Relaxed surfaces of KAu8Ge8Sc6Sr (P3m1)

Miller indices refer to the conventional cell with roughly a = 4.4 Å, c = 29.8 Å. A slab's termination, or an adsorbate's site, needn't be the most stable one. Unless it was free, the lattice is the bulk crystal's, which may come from another functional.

A (0001) slab (16 Au, 16 Ge, 2 K, 12 Sc and 2 Sr atoms, net moment 1.4 μB), relaxed in r2SCAN with the first 34 atoms held:
48
Lattice="4.3588 0 0 0 7.5497 0 0 0 45.517" pbc="T T F"
Au 2.179 1.258 13.236
Au 0 5.033 13.236
Ge 0 2.517 13.956
Ge 2.179 6.291 13.956
Sc 0 0 15.365
Sc 2.179 3.775 15.365
Au 0 2.517 16.676
Au 2.179 6.291 16.676
Ge 2.179 1.258 17.411
Ge 0 5.033 17.411
Sc 0 0 18.87
Sc 2.179 3.775 18.87
Au 2.179 1.258 20.19
Au 0 5.033 20.19
Ge 0 2.517 20.779
Ge 2.179 6.291 20.779
Sr 0 0 22.713
Sr 2.179 3.775 22.713
Au 0 2.517 24.905
Au 2.179 6.291 24.905
Ge 2.179 1.258 25.192
Ge 0 5.033 25.192
Sc 0 0 26.584
Sc 2.179 3.775 26.584
Au 2.179 1.258 27.965
Au 0 5.033 27.965
Ge 0 2.517 28.671
Ge 2.179 6.291 28.671
Sc 0 0 30.082
Sc 2.179 3.775 30.082
Au 0 2.517 31.384
Au 2.179 6.291 31.384
Ge 2.179 1.258 32.107
Ge 0 5.033 32.107
K 0 7.544 8.123
Au 0 2.521 10.283
Au 2.179 6.282 10.286
Ge 2.179 1.265 10.45
Ge 0 5.023 10.459
Sc 2.179 3.773 11.825
Sc 0 0 11.864
Sc 2.179 3.802 33.597
Sc 0 7.527 33.633
Au 2.179 1.271 34.86
Au 0 5.022 34.949
Ge 0 2.48 35.331
Ge 2.179 6.33 35.351
K 2.179 3.753 37.429

A (0001) slab (8 Au, 8 Ge, 1 K, 6 Sc and 1 Sr atoms), relaxed in r2SCAN with the first 15 atoms held:
24
Lattice="4.3588 0 0 -2.1794 3.7748 0 0 0 43.0137" pbc="T T F"
Sc 0 0 12.862
Au 0 2.517 14.172
Ge 2.179 1.258 14.908
Sc 0 0 16.366
Au 2.179 1.258 17.687
Ge 0 2.517 18.276
Sr 0 0 20.209
Au 0 2.517 22.401
Ge 2.179 1.258 22.688
Sc 0 0 24.081
Au 2.179 1.258 25.462
Ge 0 2.517 26.168
Sc 0 0 27.578
Au 0 2.517 28.881
Ge 2.179 1.258 29.604
Au 0 2.517 7.768
Ge 2.179 1.258 7.933
Sc 0 0 9.331
Au 2.179 1.258 10.708
Ge 0 2.517 11.45
Sc 0 0 31.096
Au 2.179 1.258 32.377
Ge 0 2.517 32.945
K 0 0 35.027
